Relaxed crystal structures

HfRuTaO7 (Immm), relaxed in r2SCAN+rVV10:
{"group": "Immm", "cell": {"a": 6.456, "b": 7.329, "c": 10.791}, "sites": [["Hf", "4i", 0, 0, 0.2947], ["Ru", "2a", 0, 0, 0], ["Ru", "2d", 0.5, 0, 0.5], ["Ta", "4j", 0.5, 0, 0.2036], ["O", "4g", 0, 0.2571, 0], ["O", "8l", 0, 0.2576, 0.3542], ["O", "8m", 0.194, 0, 0.1381], ["O", "8m", 0.3151, 0, 0.3518]]}

HfRuTaO7 (Pna21), relaxed in r2SCAN+rVV10:
{"group": "Pna2_1", "cell": {"a": 5.57, "b": 4.748, "c": 17.625}, "sites": [["Hf", "4a", 0.304, 0.0085, 0], ["Ta", "4a", 0.9786, -0.0044, 0.1562], ["Ru", "4a", 0.98, -0.0124, 0.8512], ["O", "4a", 0.5123, 0.2915, 0.0523], ["O", "4a", 0.5024, 0.6997, 0.953], ["O", "4a", 0.265, 0.7801, 0.1029], ["O", "4a", 0.2477, 0.2307, 0.8984], ["O", "4a", 0.2261, 0.2701, 0.1825], ["O", "4a", 0.2231, 0.7358, 0.824], ["O", "4a", 0.0104, 0.8336, 0.2546]]}

HfRuTaO7 (P21/c), relaxed in r2SCAN+rVV10:
{"group": "P2_1/c", "cell": {"a": 17.386, "b": 4.915, "c": 5.322, "beta": 95.35}, "sites": [["Hf", "4e", 0.0678, 0.0306, 0.2565], ["Ta", "4e", 0.229, 0.9899, 0.9616], ["Ru", "4e", 0.4268, 1.0107, 0.1413], ["O", "4e", 0.0159, 0.7556, 0.4831], ["O", "4e", 0.1215, 0.3419, 0.4376], ["O", "4e", 0.1756, 0.8202, 0.2732], ["O", "4e", 0.2518, 0.3089, 0.186], ["O", "4e", 0.3286, 0.8485, 0.0748], ["O", "4e", 0.4018, 0.3085, 0.9251], ["O", "4e", 0.4653, 0.8277, 0.8365]]}

HfRuTaO7 (P21/c), relaxed in r2SCAN+rVV10:
{"group": "P2_1/n", "cell": {"a": 4.769, "b": 17.597, "c": 5.586, "beta": 89.75}, "sites": [["Hf", "4e", 0.7312, 0.75, 0.0547], ["Ta", "4e", 0.732, 0.9048, 0.7268], ["Ru", "4e", 0.727, 0.6015, 0.7305], ["O", "4e", 0.0307, 0.7985, 0.2558], ["O", "4e", 0.4402, 0.6994, 0.2604], ["O", "4e", 0.5084, 0.8518, 1.0035], ["O", "4e", 0.9586, 0.6477, 1.0079], ["O", "4e", 0.0069, 0.9289, 0.9824], ["O", "4e", 0.4706, 0.5715, 0.9698], ["O", "4e", 0.5927, 0.0052, 0.7538]]}

HfRuTaO7 (P21/c), relaxed in r2SCAN+rVV10:
{"group": "P2_1/n", "cell": {"a": 17.914, "b": 4.765, "c": 5.463, "beta": 89.13}, "sites": [["Ru", "4e", 0.7505, 0.2276, 0.4985], ["Hf", "4e", 0.9055, 0.2147, 0.1859], ["Ta", "4e", 0.0983, 0.2769, 0.3158], ["O", "4e", 0.7868, 0.5471, 0.7004], ["O", "4e", 0.2139, 0.5893, 0.7973], ["O", "4e", 0.8474, 0.0513, 0.505], ["O", "4e", 0.1536, 0.0998, 0.0052], ["O", "4e", 0.9205, 0.5681, 0.3794], ["O", "4e", 0.0795, 0.5903, 0.1248], ["O", "4e", 0.0094, 0.0899, 0.2487]]}

HfRuTaO7 (Cc), relaxed in r2SCAN+rVV10:
{"group": "Cc", "cell": {"a": 17.646, "b": 4.798, "c": 5.51, "beta": 92.22}, "sites": [["Hf", "4a", 0.75, 0.2573, 0.5], ["Ta", "4a", 0.906, 0.2449, 0.1964], ["Ru", "4a", 0.1011, 0.26, 0.3018], ["O", "4a", 0.7963, 0.5845, 0.695], ["O", "4a", 0.2078, 0.5864, 0.8116], ["O", "4a", 0.8575, 0.0645, 0.5087], ["O", "4a", 0.143, 0.0514, 0.0088], ["O", "4a", 0.9283, 0.5541, 0.421], ["O", "4a", 0.0767, 0.5426, 0.075], ["O", "4a", 0.0043, 0.0944, 0.2635]]}

HfRuTaO7 (P2/c), relaxed in r2SCAN+rVV10:
{"group": "P2/c", "cell": {"a": 17.542, "b": 4.805, "c": 5.501, "beta": 91.85}, "sites": [["Ru", "4g", 0.0951, 0.26, 0.2885], ["Hf", "4g", 0.2451, 0.7567, 0.4839], ["Ta", "4g", 0.4016, 0.746, 0.173], ["O", "2e", 0, 0.0863, 0.25], ["O", "2f", 0.5, 0.5916, 0.25], ["O", "4g", 0.0704, 0.5476, 0.0682], ["O", "4g", 0.1372, 0.0552, -0.0072], ["O", "4g", 0.203, 0.5873, 0.797], ["O", "4g", 0.2914, 0.087, 0.6758], ["O", "4g", 0.3534, 0.5658, 0.4907], ["O", "4g", 0.4236, 0.0581, 0.3961]]}

HfRuTaO7 (P21/c), relaxed in r2SCAN+rVV10:
{"group": "P2_1/c", "cell": {"a": 34.624, "b": 4.913, "c": 5.327, "beta": 95.17}, "sites": [["Hf", "4e", 0.0406, 0.9644, 0.8614], ["Hf", "4e", 0.1085, 0.0323, 0.3814], ["Ta", "4e", 0.1894, 0.99, 0.0798], ["Ta", "4e", 0.2891, 0.9968, 0.3031], ["Ru", "4e", 0.3664, 0.9921, 0.0167], ["Ru", "4e", 0.4634, 0.9892, 0.1445], ["O", "4e", 0.0083, 0.7022, 0.642], ["O", "4e", 0.0666, 0.2532, 0.6436], ["O", "4e", 0.0818, 0.7606, 0.6112], ["O", "4e", 0.1354, 0.345, 0.56], ["O", "4e", 0.1626, 0.8202, 0.3952], ["O", "4e", 0.2004, 0.3114, 0.3036], ["O", "4e", 0.2391, 0.8466, 0.2035], ["O", "4e", 0.278, 0.3143, 0.0859], ["O", "4e", 0.3119, 0.8267, 0.986], ["O", "4e", 0.3456, 0.1739, 0.3165], ["O", "4e", 0.379, 0.6922, 0.2282], ["O", "4e", 0.4148, 0.1542, 0.0783], ["O", "4e", 0.4503, 0.6902, 0.9303], ["O", "4e", 0.4826, 0.1735, 0.8347]]}

HfRuTaO7 (P21/c), relaxed in r2SCAN+rVV10:
{"group": "P2_1/c", "cell": {"a": 35.094, "b": 4.805, "c": 5.499, "beta": 91.61}, "sites": [["Hf", "4e", 0.0389, -0.0013, 0.851], ["Hf", "4e", 0.1165, 0.003, 0.5512], ["Ta", "4e", 0.1944, 0.9973, 0.2354], ["Ta", "4e", 0.2929, 0.9982, 0.3848], ["Ru", "4e", 0.3688, 0.9911, 0.0704], ["Ru", "4e", 0.4641, 0.988, 0.1569], ["O", "4e", 0.0154, 0.6782, 0.6528], ["O", "4e", 0.0621, 0.3228, 0.0478], ["O", "4e", 0.0932, 0.678, 0.353], ["O", "4e", 0.1391, 0.337, 0.7397], ["O", "4e", 0.1706, 0.8143, 0.5522], ["O", "4e", 0.2053, 0.3091, 0.4566], ["O", "4e", 0.2437, 0.8452, 0.3101], ["O", "4e", 0.2816, 0.3116, 0.1639], ["O", "4e", 0.3154, 0.8236, 0.0634], ["O", "4e", 0.3481, 0.1792, 0.3723], ["O", "4e", 0.3811, 0.6952, 0.2844], ["O", "4e", 0.4163, 0.1586, 0.1108], ["O", "4e", 0.4511, 0.6931, 0.94], ["O", "4e", 0.4832, 0.178, 0.8453]]}

HfRuTaO7 (P2/c), relaxed in r2SCAN+rVV10:
{"group": "P2/c", "cell": {"a": 18.585, "b": 4.759, "c": 5.558, "beta": 109.32}, "sites": [["Ta", "4g", 0.098, 0.2526, 0.299], ["Hf", "4g", 0.2549, 0.2414, 0.8021], ["Ru", "4g", 0.4045, 0.2615, 0.6439], ["O", "2e", 0, 0.4195, 0.25], ["O", "2f", 0.5, 0.9241, 0.25], ["O", "4g", 0.0728, 1.0377, 0.0082], ["O", "4g", 0.1508, 0.5387, 0.1546], ["O", "4g", 0.2031, -0.0495, -0.0525], ["O", "4g", 0.3026, 0.5445, 0.0574], ["O", "4g", 0.3566, 0.015, 0.8536], ["O", "4g", 0.4334, 0.5084, 0.922]]}

HfRuTaO7 (P21/c), relaxed in r2SCAN+rVV10:
{"group": "P2_1/c", "cell": {"a": 32.922, "b": 4.802, "c": 5.233, "beta": 93.56}, "sites": [["Hf", "4e", 0.1224, 0.0114, 0.2808], ["Hf", "4e", 0.1953, 0.013, 0.8871], ["Ru", "4e", 0.3592, 0.0076, 0.0386], ["Ru", "4e", 0.4605, 0.0057, 0.1502], ["Ta", "4e", 0.0434, 0.0198, 0.8369], ["Ta", "4e", 0.2745, 0.0207, 0.3313], ["O", "4e", 0.0081, 0.209, 0.1367], ["O", "4e", 0.061, 0.6935, 0.6595], ["O", "4e", 0.0786, 0.2, 0.5443], ["O", "4e", 0.1276, 0.6275, 0.4178], ["O", "4e", 0.1586, 0.186, 0.5843], ["O", "4e", 0.1908, 0.6285, 0.7505], ["O", "4e", 0.2381, 0.2016, 0.6238], ["O", "4e", 0.2585, 0.6979, 0.5107], ["O", "4e", 0.3065, 0.2031, 0.0259], ["O", "4e", 0.3319, 0.6818, 0.8238], ["O", "4e", 0.3756, 0.196, 0.7506], ["O", "4e", 0.4098, 0.6668, 0.591], ["O", "4e", 0.4471, 0.1828, 0.4459], ["O", "4e", 0.4819, 0.6664, 0.337]]}
